Relaxed structures from a DFT study of interstitial H at the coherent twin boundary on (111) in GaAs (F-43m); a rotation twin

They can include metastable forms, forms that only their symmetry keeps from distorting, and reference structures, such as a clean host or a free molecule. Many lattices were held, and may come from another functional. Learned potentials proposed many of the starting structures, and made any amorphous part.

A periodic cell with the fault and a point defect at one site (120 As, 120 Ga and 1 H atoms, charge +1), relaxed in r2SCAN:
241
Lattice="12.0318 -6.9465 0 0 13.8931 0 0 0 32.7749" pbc="T T T"
As 12.029 -6.946 2.421
As 6.018 -3.471 2.431
As 10.009 -3.458 2.412
As 4.018 0.001 2.42
As 8.025 0.005 2.432
As 2.008 3.482 2.42
As 6.039 3.489 2.411
As 10.029 3.476 2.432
As 0.001 6.951 2.431
As 4.014 6.951 2.432
As 8.022 6.951 2.432
As 2.008 10.4 2.412
Ga 8.021 -4.629 3.25
Ga 12.012 -4.614 3.189
Ga 6.023 -1.157 3.242
Ga 10.03 -1.15 3.25
Ga 4.036 2.332 3.189
Ga 8.027 2.317 3.25
Ga 2.008 5.798 3.242
Ga 6.018 5.797 3.249
Ga 10.025 5.791 3.242
Ga -0.001 9.265 3.249
Ga 4.017 9.265 3.25
Ga 2.008 12.714 3.189
As 8.022 -4.629 5.709
As 11.975 -4.594 5.663
As 6.029 -1.162 5.703
As 10.028 -1.155 5.709
As 8.024 2.318 5.709
As 4.072 2.352 5.662
As 2.007 5.805 5.702
As 6.018 5.792 5.709
As 10.016 5.785 5.702
As 0.002 9.264 5.709
As 4.012 9.264 5.709
As 2.007 12.67 5.663
Ga 2.008 1.161 5.993
Ga 4.041 -2.318 6.54
Ga 8.031 -2.317 6.545
Ga 6.037 1.139 6.54
Ga 10.029 1.161 6.541
Ga 8.015 4.629 6.545
Ga 12.005 4.628 6.54
Ga 0.011 4.661 6.54
Ga 4.004 4.661 6.54
Ga 2.007 8.116 6.545
Ga 6.018 8.107 6.541
Ga 10.01 8.085 6.54
H 2.008 1.16 7.859
As 4.021 -2.32 9.009
As 8.02 -2.314 9.011
As 6.026 1.153 9.009
As 10.027 1.159 9.009
As 0.001 4.644 9.009
As 4.011 4.643 9.009
As 8.023 4.633 9.011
As 12.022 4.626 9.009
As 2.006 8.104 9.012
As 6.016 8.105 9.009
As 10.017 8.099 9.009
As 2.006 1.16 9.399
Ga 8.013 -4.627 9.84
Ga 6.019 -1.159 9.849
Ga 10.019 -1.152 9.839
Ga 8.029 2.32 9.839
Ga 2.005 5.794 9.849
Ga 6.023 5.795 9.84
Ga 10.023 5.787 9.848
Ga -0.001 9.254 9.84
Ga 4.011 9.254 9.84
Ga 11.941 -4.578 9.903
Ga 4.101 2.369 9.904
Ga 2.005 12.632 9.903
As 8.02 -4.63 12.291
As 12.014 -4.62 12.338
As 6.019 -1.16 12.295
As 10.025 -1.157 12.29
As 4.028 2.326 12.34
As 8.023 2.316 12.29
As 2.005 5.792 12.295
As 6.017 5.79 12.291
As 10.023 5.787 12.295
As 0 9.261 12.291
As 4.011 9.26 12.29
As 2.006 12.714 12.338
Ga 10.005 -3.461 13.138
Ga 4.02 -0.006 13.127
Ga 8.023 0.002 13.115
Ga 12.028 0 13.114
Ga 2.005 3.485 13.127
Ga 6.037 3.486 13.138
Ga 10.027 3.47 13.114
Ga 4.013 6.947 13.115
Ga 8.019 6.949 13.114
Ga 12.022 6.941 13.125
Ga 2.005 10.395 13.139
Ga 6.014 10.416 13.114
As 10.018 -3.47 15.582
As 4.012 -0.002 15.574
As 8.021 0 15.565
As 2.004 3.475 15.574
As 6.022 3.476 15.582
As 10.026 3.472 15.565
As -0.001 6.946 15.565
As 4.011 6.945 15.565
As 8.021 6.946 15.565
As 12.029 6.945 15.573
As 2.005 10.411 15.582
As 6.015 10.418 15.565
Ga 8.013 -2.312 16.392
Ga 12.028 -2.314 16.389
Ga 2.004 1.157 16.387
Ga 6.018 1.157 16.389
Ga 10.026 1.157 16.385
Ga 4.012 4.633 16.389
Ga 8.027 4.634 16.392
Ga 12.029 4.628 16.388
Ga 2.004 8.095 16.393
Ga 6.015 8.103 16.385
Ga 10.022 8.104 16.388
Ga 4.011 11.573 16.389
As 10.025 -5.789 18.838
As 4.011 -2.316 18.839
As 8.018 -2.314 18.841
As 2.005 1.157 18.837
As 6.017 1.157 18.839
As 10.026 1.157 18.836
As -0.001 4.631 18.839
As 4.01 4.631 18.839
As 8.023 4.632 18.841
As 2.005 8.101 18.841
As 6.016 8.104 18.836
As -0.001 11.577 18.838
Ga 8.019 -4.631 19.654
Ga 6.014 -1.158 19.657
Ga 10.025 -1.158 19.654
Ga -0.001 2.315 19.653
Ga 4.011 2.315 19.653
Ga 8.022 2.315 19.654
Ga 2.005 5.787 19.657
Ga 6.016 5.788 19.654
Ga 10.027 5.789 19.657
Ga -0.001 9.261 19.654
Ga 4.011 9.261 19.654
Ga 2.005 12.734 19.653
As 8.021 -4.63 22.104
As 2.006 -1.157 22.104
As 6.016 -1.156 22.107
As 10.027 -1.156 22.105
As 0 2.316 22.104
As 4.012 2.316 22.104
As 8.022 2.317 22.105
As 2.006 5.789 22.107
As 6.016 5.79 22.104
As 10.028 5.79 22.106
As 0.001 9.263 22.104
As 4.011 9.263 22.104
Ga 6.016 -3.473 22.925
Ga 10.026 -3.472 22.924
Ga 0.001 0.001 22.925
Ga 4.01 0.001 22.925
Ga 8.022 0.001 22.925
Ga 2.006 3.473 22.925
Ga 6.016 3.474 22.925
Ga 10.027 3.474 22.925
Ga 0 6.947 22.925
Ga 4.011 6.947 22.925
Ga 8.021 6.948 22.925
Ga 2.006 10.421 22.925
As 6.018 -3.471 25.392
As 10.028 -3.47 25.392
As 0.002 0.003 25.392
As 4.012 0.003 25.392
As 8.023 0.003 25.392
As 2.007 3.475 25.392
As 6.018 3.476 25.392
As 10.028 3.476 25.392
As 0.002 6.95 25.392
As 4.013 6.949 25.392
As 8.023 6.95 25.392
As 2.007 10.423 25.392
Ga 8.023 -4.628 26.207
Ga 2.007 -1.155 26.207
Ga 6.018 -1.155 26.205
Ga 10.029 -1.154 26.207
Ga 0.002 2.319 26.207
Ga 4.013 2.319 26.207
Ga 8.024 2.319 26.207
Ga 2.007 5.791 26.205
Ga 6.018 5.792 26.207
Ga 10.029 5.792 26.205
Ga 0.002 9.265 26.207
Ga 4.013 9.265 26.207
As 8.023 -4.627 28.661
As 2.008 -1.154 28.661
As 6.017 -1.153 28.659
As 10.028 -1.153 28.661
As 0.002 2.32 28.661
As 4.013 2.32 28.662
As 8.025 2.32 28.661
As 2.007 5.791 28.659
As 6.019 5.793 28.661
As 10.03 5.793 28.658
As 0.002 9.265 28.661
As 4.013 9.265 28.661
Ga 10.028 -5.785 29.471
Ga 4.014 -2.312 29.471
Ga 8.021 -2.31 29.47
Ga 2.008 1.162 29.471
Ga 6.02 1.162 29.471
Ga 10.029 1.162 29.474
Ga 0.002 4.636 29.471
Ga 4.014 4.636 29.471
Ga 8.026 4.637 29.47
Ga 2.008 8.106 29.469
Ga 6.019 8.109 29.474
Ga 0.002 11.582 29.471
As 10.027 -5.784 31.929
As 4.014 -2.313 31.929
As 8.018 -2.307 31.927
As 2.008 1.162 31.929
As 6.021 1.163 31.929
As 10.029 1.162 31.933
As 0.001 4.637 31.929
As 4.015 4.637 31.929
As 8.03 4.639 31.927
As 2.008 8.102 31.927
As 6.019 8.109 31.933
As 0.002 11.58 31.929
Ga 6.019 -3.47 32.745
Ga 10.023 -3.465 32.729
Ga 0.001 0.004 32.734
Ga 4.016 0.004 32.734
Ga 8.025 0.006 32.746
Ga 2.008 3.48 32.734
Ga 6.025 3.482 32.729
Ga 10.03 3.477 32.746
Ga 0.002 6.952 32.745
Ga 4.015 6.951 32.746
Ga 8.023 6.952 32.746
Ga 2.008 10.417 32.729

A periodic cell with the fault and a point defect at one site (120 As, 120 Ga and 1 H atoms, charge +1), relaxed in r2SCAN:
241
Lattice="12.0318 -6.9465 0 0 13.8931 0 0 0 32.7749" pbc="T T T"
H 0.044 -0.011 1.3
As 6.019 -3.472 2.446
As 10.021 -3.467 2.444
As 4.021 0.006 2.445
As 8.024 0.001 2.444
As 2.017 3.48 2.444
As 6.017 3.474 2.446
As 10.029 3.464 2.443
As 0.003 6.949 2.445
As 4.013 6.948 2.444
As 8.015 6.954 2.443
As 2.008 10.413 2.445
As 0.006 0 2.837
Ga 8.02 -4.626 3.279
Ga 2.1 -1.209 3.347
Ga 6.027 -1.16 3.273
Ga 10.028 -1.147 3.272
Ga 4.018 2.319 3.28
Ga 8.017 2.312 3.272
Ga 0.004 2.421 3.339
Ga 9.94 5.738 3.336
Ga 2.009 5.8 3.272
Ga 6.011 5.787 3.272
Ga 0.003 9.259 3.279
Ga 4.02 9.259 3.272
As 8.021 -4.627 5.726
As 6.02 -1.156 5.724
As 10.029 -1.154 5.723
As 4.016 2.32 5.727
As 8.023 2.318 5.723
As 2.008 5.793 5.723
As 6.018 5.79 5.723
As 0.003 9.261 5.727
As 4.015 9.264 5.723
As 2.028 -1.167 5.779
As 0.003 2.338 5.773
As 10.013 5.782 5.77
Ga 10.019 -5.78 6.566
Ga 4.037 -2.326 6.581
Ga 8.026 -2.309 6.553
Ga 2.019 1.167 6.568
Ga 6.021 1.158 6.553
Ga 10.026 1.16 6.553
Ga 4.012 4.637 6.553
Ga 8.004 4.622 6.577
Ga 0.003 4.658 6.577
Ga 2.012 8.107 6.553
Ga 6.017 8.104 6.553
Ga 0.003 11.568 6.567
As 10.027 -5.785 9.025
As 4.02 -2.317 9.036
As 8.024 -2.312 9.017
As 2.008 1.162 9.027
As 6.017 1.159 9.017
As 10.027 1.162 9.016
As 0.001 4.643 9.033
As 4.01 4.635 9.017
As 8.016 4.63 9.033
As 2.008 8.109 9.017
As 6.018 8.106 9.016
As 0.001 11.579 9.026
Ga 8.02 -4.627 9.841
Ga 2.009 -1.157 9.842
Ga 6.023 -1.154 9.845
Ga 10.024 -1.151 9.844
Ga 0.001 2.322 9.842
Ga 4.014 2.32 9.841
Ga 8.02 2.313 9.844
Ga 2.009 5.796 9.844
Ga 6.012 5.792 9.844
Ga 10.025 5.79 9.842
Ga 0.001 9.262 9.841
Ga 4.014 9.259 9.845
As 8.021 -4.627 12.289
As 2.006 -1.155 12.29
As 6.019 -1.154 12.293
As 10.026 -1.153 12.292
As 0.001 2.319 12.29
As 4.013 2.319 12.289
As 8.022 2.316 12.292
As 2.008 5.793 12.292
As 6.015 5.793 12.292
As 10.027 5.792 12.29
As 0.001 9.264 12.289
As 4.012 9.263 12.293
Ga 6.016 -3.47 13.106
Ga 10.026 -3.47 13.104
Ga 0 0.003 13.106
Ga 4.011 0.003 13.105
Ga 8.022 0.003 13.111
Ga 2.006 3.477 13.104
Ga 6.017 3.476 13.106
Ga 10.027 3.475 13.104
Ga 0 6.949 13.106
Ga 4.011 6.949 13.111
Ga 8.021 6.95 13.105
Ga 2.006 10.422 13.105
As 6.016 -3.47 15.558
As 10.026 -3.471 15.557
As 0 0.003 15.557
As 4.01 0.003 15.557
As 8.021 0.003 15.561
As 2.005 3.476 15.557
As 6.016 3.476 15.558
As 10.027 3.476 15.557
As 0 6.949 15.558
As 4.011 6.949 15.561
As 8.021 6.95 15.557
As 2.005 10.423 15.557
Ga 10.026 -5.786 16.372
Ga 4.01 -2.313 16.371
Ga 8.021 -2.313 16.372
Ga 2.005 1.16 16.371
Ga 6.015 1.161 16.372
Ga 10.027 1.161 16.373
Ga 0 4.633 16.371
Ga 4.01 4.633 16.372
Ga 8.021 4.634 16.371
Ga 2.004 8.107 16.373
Ga 6.016 8.107 16.373
Ga -0.001 11.58 16.371
As 10.026 -5.786 18.826
As 4.01 -2.313 18.825
As 8.021 -2.313 18.826
As 2.005 1.161 18.826
As 6.015 1.161 18.826
As 10.026 1.161 18.826
As -0.001 4.633 18.825
As 4.01 4.633 18.826
As 8.021 4.634 18.825
As 2.004 8.107 18.826
As 6.016 8.107 18.826
As -0.001 11.58 18.826
Ga 8.02 -4.629 19.639
Ga 2.004 -1.155 19.638
Ga 6.015 -1.155 19.637
Ga 10.025 -1.155 19.637
Ga -0.001 2.318 19.638
Ga 4.01 2.318 19.639
Ga 8.02 2.318 19.637
Ga 2.004 5.791 19.637
Ga 6.014 5.791 19.637
Ga 10.026 5.791 19.638
Ga -0.001 9.264 19.639
Ga 4.01 9.264 19.637
As 8.02 -4.628 22.093
As 2.005 -1.156 22.093
As 6.016 -1.155 22.091
As 10.025 -1.155 22.091
As -0.001 2.318 22.093
As 4.011 2.318 22.093
As 8.021 2.316 22.091
As 2.005 5.791 22.091
As 6.015 5.792 22.091
As 10.026 5.791 22.093
As -0.001 9.263 22.094
As 4.01 9.263 22.092
Ga 6.013 -3.47 22.908
Ga 10.025 -3.471 22.908
Ga -0.001 0.001 22.909
Ga 4.011 0.002 22.908
Ga 8.02 0.002 22.912
Ga 2.004 3.476 22.909
Ga 6.017 3.476 22.907
Ga 10.024 3.474 22.909
Ga -0.001 6.946 22.907
Ga 4.01 6.948 22.911
Ga 8.019 6.948 22.909
Ga 2.005 10.421 22.908
As 6.01 -3.469 25.378
As 10.025 -3.47 25.38
As 0 0.001 25.381
As 4.014 0.002 25.38
As 8.021 0.001 25.384
As 2.007 3.477 25.38
As 6.022 3.478 25.378
As 10.026 3.472 25.381
As 0 6.941 25.378
As 4.011 6.948 25.383
As 8.019 6.948 25.38
As 2.006 10.419 25.38
Ga 8.016 -4.626 26.183
Ga 2.008 -1.158 26.187
Ga 6.018 -1.156 26.199
Ga 10.026 -1.156 26.198
Ga 0.001 2.319 26.187
Ga 4.018 2.321 26.182
Ga 8.022 2.316 26.198
Ga 2.007 5.791 26.199
Ga 6.016 5.791 26.198
Ga 10.025 5.789 26.188
Ga 0.001 9.257 26.183
Ga 4.011 9.262 26.198
As 8.001 -4.619 28.639
As 2.011 -1.16 28.647
As 0.001 2.322 28.647
As 4.032 2.328 28.638
As 10.022 5.787 28.647
As 0 9.239 28.639
As 6.018 -1.156 28.658
As 10.025 -1.156 28.658
As 8.021 2.314 28.658
As 2.007 5.791 28.658
As 6.014 5.79 28.658
As 4.011 9.26 28.658
Ga 10.005 -5.775 29.416
Ga 2.029 1.172 29.414
Ga 0.001 11.553 29.416
Ga 4.017 -2.318 29.466
Ga 8.023 -2.311 29.477
Ga 6.019 1.156 29.477
Ga 10.023 1.158 29.476
Ga 0.001 4.638 29.466
Ga 4.01 4.636 29.477
Ga 8.017 4.629 29.466
Ga 2.009 8.105 29.477
Ga 6.014 8.103 29.476
As 9.969 -5.753 31.891
As 4.026 -2.323 31.927
As 8.024 -2.315 31.939
As 2.066 1.193 31.888
As 6.015 1.157 31.939
As 10.026 1.161 31.938
As 0.001 4.65 31.927
As 4.01 4.632 31.938
As 8.007 4.623 31.927
As 2.007 8.108 31.939
As 6.018 8.103 31.938
As 0.001 11.513 31.889
Ga 0.001 0.004 32.215
Ga 6.028 -3.479 32.767
Ga 10.042 -3.442 32.762
Ga 4.029 -0.026 32.763
Ga 8.022 0.001 32.763
Ga 1.993 3.504 32.762
Ga 6.006 3.468 32.767
Ga 9.996 3.473 32.761
Ga 4.012 6.948 32.763
Ga 8.004 6.921 32.762
Ga 0.001 6.961 32.767
Ga 2.039 10.42 32.763

A periodic cell with the fault and a point defect at one site (120 As, 120 Ga and 1 H atoms, charge +1), relaxed in r2SCAN:
241
Lattice="12.0318 -6.9465 0 0 13.8931 0 0 0 32.7749" pbc="T T T"
As 6.02 -3.475 2.431
As 10.029 -3.471 2.434
As 0.003 0.002 2.434
As 4.014 0.002 2.434
As 8.024 0.002 2.432
As 2.008 3.476 2.435
As 6.019 3.475 2.434
As 10.033 3.477 2.432
As 0.003 6.95 2.433
As 4.014 6.949 2.435
As 8.025 6.949 2.435
As 2.009 10.422 2.434
Ga 8.025 -4.629 3.247
Ga 2.009 -1.155 3.246
Ga 6.02 -1.159 3.239
Ga 10.03 -1.155 3.244
Ga 0.003 2.318 3.245
Ga 4.014 2.318 3.247
Ga 8.029 2.32 3.239
Ga 2.009 5.792 3.244
Ga 6.02 5.791 3.246
Ga 10.031 5.792 3.247
Ga 0.005 9.265 3.246
Ga 4.014 9.264 3.247
As 8.029 -4.633 5.706
As 2.012 -1.159 5.705
As 6.024 -1.167 5.696
As 10.032 -1.156 5.702
As 0.006 2.316 5.703
As 4.021 2.314 5.707
As 8.037 2.32 5.696
As 2.012 5.79 5.703
As 6.024 5.79 5.705
As 10.034 5.789 5.706
As 0.009 9.263 5.705
As 4.018 9.262 5.706
Ga 10.034 -5.789 6.524
Ga 4.017 -2.316 6.523
Ga 8.03 -2.318 6.521
Ga 6.038 1.15 6.493
Ga 2.011 1.157 6.517
Ga 10.038 1.158 6.521
Ga 0.005 4.633 6.513
Ga 4.018 4.634 6.517
Ga 8.029 4.633 6.523
Ga 2.014 8.105 6.524
Ga 6.023 8.105 6.524
Ga 0.007 11.579 6.524
As 10.038 -5.792 9.001
As 8.032 -2.322 8.996
As 12.027 -2.308 8.99
As 2.008 1.15 8.997
As 6.063 1.134 8.964
As 10.042 1.158 8.996
As 4.022 4.639 8.998
As 8.034 4.633 8.998
As 2.018 8.102 9
As 6.026 8.103 8.999
As 0.01 11.575 8.999
As 4.018 11.571 8.999
Ga 4.048 2.298 9.699
Ga 8.031 -4.635 9.817
Ga 6.026 -1.174 9.812
Ga 10.024 -1.152 9.821
Ga 0.007 2.331 9.796
Ga 8.044 2.32 9.812
Ga 1.998 5.781 9.796
Ga 6.033 5.79 9.817
Ga 10.04 5.787 9.822
Ga 0.012 9.26 9.817
Ga 4.023 9.257 9.822
Ga 2.015 12.725 9.817
As 4.336 2.131 12.147
As 11.963 -4.652 12.265
As 6.053 -1.197 12.272
As 10.028 -1.156 12.279
As 8.079 2.308 12.272
As 6.023 5.796 12.276
As 10.035 5.794 12.278
As 1.993 5.866 12.265
As 8.01 9.246 12.274
As 0.011 9.285 12.274
As 4.014 9.259 12.279
As 2.005 12.73 12.276
H 3.082 2.859 12.657
Ga 9.972 -3.464 13.115
Ga 4.041 -0.116 13.129
Ga 8.03 -0.003 13.113
Ga 11.998 0.047 13.115
Ga 6.136 3.509 13.129
Ga 10.055 3.487 13.112
Ga 8.032 6.944 13.112
Ga 4.032 6.956 13.13
Ga 2.015 10.416 13.112
Ga 6.021 10.394 13.112
Ga 0.005 13.875 13.129
Ga 1.565 3.733 13.289
As 6.012 -3.47 15.563
As 10.014 -3.469 15.568
As 4.013 0.002 15.569
As 8.022 0.002 15.563
As 12.024 0.011 15.568
As 1.985 3.488 15.642
As 6.017 3.474 15.569
As 10.023 3.478 15.563
As 8.018 6.949 15.563
As 12.017 6.943 15.571
As 4.009 6.965 15.572
As 2.003 10.425 15.563
Ga 8.01 -2.31 16.392
Ga 11.987 -2.289 16.43
Ga 1.99 1.132 16.387
Ga 6.022 1.156 16.39
Ga 10.019 1.167 16.393
Ga 8.023 4.639 16.393
Ga 12.027 4.625 16.393
Ga 4.028 4.661 16.388
Ga 1.997 8.115 16.392
Ga 6.021 8.114 16.394
Ga 10.015 8.109 16.393
Ga 4.006 11.574 16.394
As 10.022 -5.787 18.841
As 4.007 -2.313 18.841
As 8.015 -2.313 18.841
As 2.004 1.161 18.836
As 6.014 1.16 18.838
As 10.022 1.163 18.842
As 4.009 4.633 18.837
As 8.019 4.634 18.841
As 12.029 4.633 18.841
As 2.002 8.109 18.84
As 6.014 8.107 18.842
As 12.019 -2.307 18.867
Ga 8.018 -4.628 19.663
Ga 12.026 -4.633 19.661
Ga 2.001 -1.157 19.66
Ga 6.011 -1.156 19.661
Ga 10.011 -1.148 19.672
Ga 4.01 2.317 19.657
Ga 8.018 2.319 19.661
Ga 12.028 2.318 19.663
Ga 2.005 5.795 19.661
Ga 6.015 5.793 19.661
Ga 10.024 5.791 19.661
Ga 4.008 9.265 19.661
As 8.018 -4.628 22.11
As 12.029 -4.629 22.109
As 2.002 -1.154 22.108
As 6.013 -1.155 22.109
As 10.02 -1.153 22.116
As 4.008 2.318 22.106
As 8.018 2.318 22.109
As 12.029 2.318 22.11
As 2.004 5.792 22.109
As 6.013 5.791 22.109
As 10.024 5.791 22.109
As 4.008 9.265 22.109
Ga 12.029 -6.945 22.934
Ga 6.013 -3.471 22.933
Ga 10.023 -3.472 22.933
Ga 4.008 0.002 22.932
Ga 8.015 0.004 22.936
Ga 12.029 0.003 22.933
Ga 2.003 3.475 22.931
Ga 6.013 3.475 22.932
Ga 10.023 3.475 22.933
Ga 4.008 6.949 22.934
Ga 8.019 6.948 22.933
Ga 2.003 10.423 22.932
As 12.029 -6.944 25.398
As 6.014 -3.47 25.398
As 10.024 -3.471 25.398
As 4.008 0.003 25.397
As 8.018 0.004 25.4
As 12.03 0.003 25.398
As 2.003 3.476 25.396
As 6.013 3.476 25.397
As 10.024 3.476 25.398
As 4.009 6.949 25.398
As 8.019 6.949 25.397
As 2.004 10.423 25.397
Ga 8.019 -4.628 26.216
Ga 12.03 -4.628 26.216
Ga 2.004 -1.155 26.216
Ga 6.014 -1.155 26.217
Ga 10.025 -1.155 26.216
Ga 4.009 2.318 26.216
Ga 8.019 2.319 26.217
Ga 2.004 5.791 26.216
Ga 6.014 5.791 26.216
Ga 10.025 5.791 26.217
Ga -0.001 9.265 26.216
Ga 4.009 9.265 26.216
As 8.02 -4.628 28.668
As 12.03 -4.628 28.668
As 2.004 -1.154 28.667
As 6.014 -1.154 28.668
As 10.025 -1.155 28.668
As 4.008 2.319 28.668
As 8.019 2.319 28.668
As 12.03 2.319 28.667
As 2.003 5.792 28.668
As 6.014 5.791 28.668
As 10.024 5.792 28.668
As 4.009 9.265 28.668
Ga 10.025 -5.786 29.482
Ga 4.009 -2.312 29.483
Ga 8.02 -2.313 29.482
Ga 2.004 1.161 29.483
Ga 6.014 1.161 29.483
Ga 10.026 1.161 29.481
Ga -0.001 4.634 29.483
Ga 4.009 4.634 29.483
Ga 8.02 4.634 29.483
Ga 2.004 8.107 29.482
Ga 6.015 8.107 29.482
Ga -0.001 11.581 29.482
As 10.026 -5.785 31.938
As 4.011 -2.312 31.938
As 8.021 -2.312 31.937
As 2.005 1.161 31.938
As 6.016 1.161 31.938
As 10.026 1.162 31.937
As 0 4.634 31.939
As 4.01 4.635 31.938
As 8.021 4.634 31.939
As 2.005 8.108 31.938
As 6.016 8.106 31.937
As 0.001 11.581 31.937
Ga 6.017 -3.471 32.749
Ga 8.022 0.003 32.75
Ga 10.028 3.477 32.75
Ga 10.027 -3.47 32.751
Ga 0 0.003 32.751
Ga 4.011 0.003 32.752
Ga 2.006 3.476 32.752
Ga 6.015 3.477 32.751
Ga 4.011 6.95 32.752
Ga 8.022 6.95 32.752
Ga 0 6.951 32.751
Ga 2.006 10.423 32.752
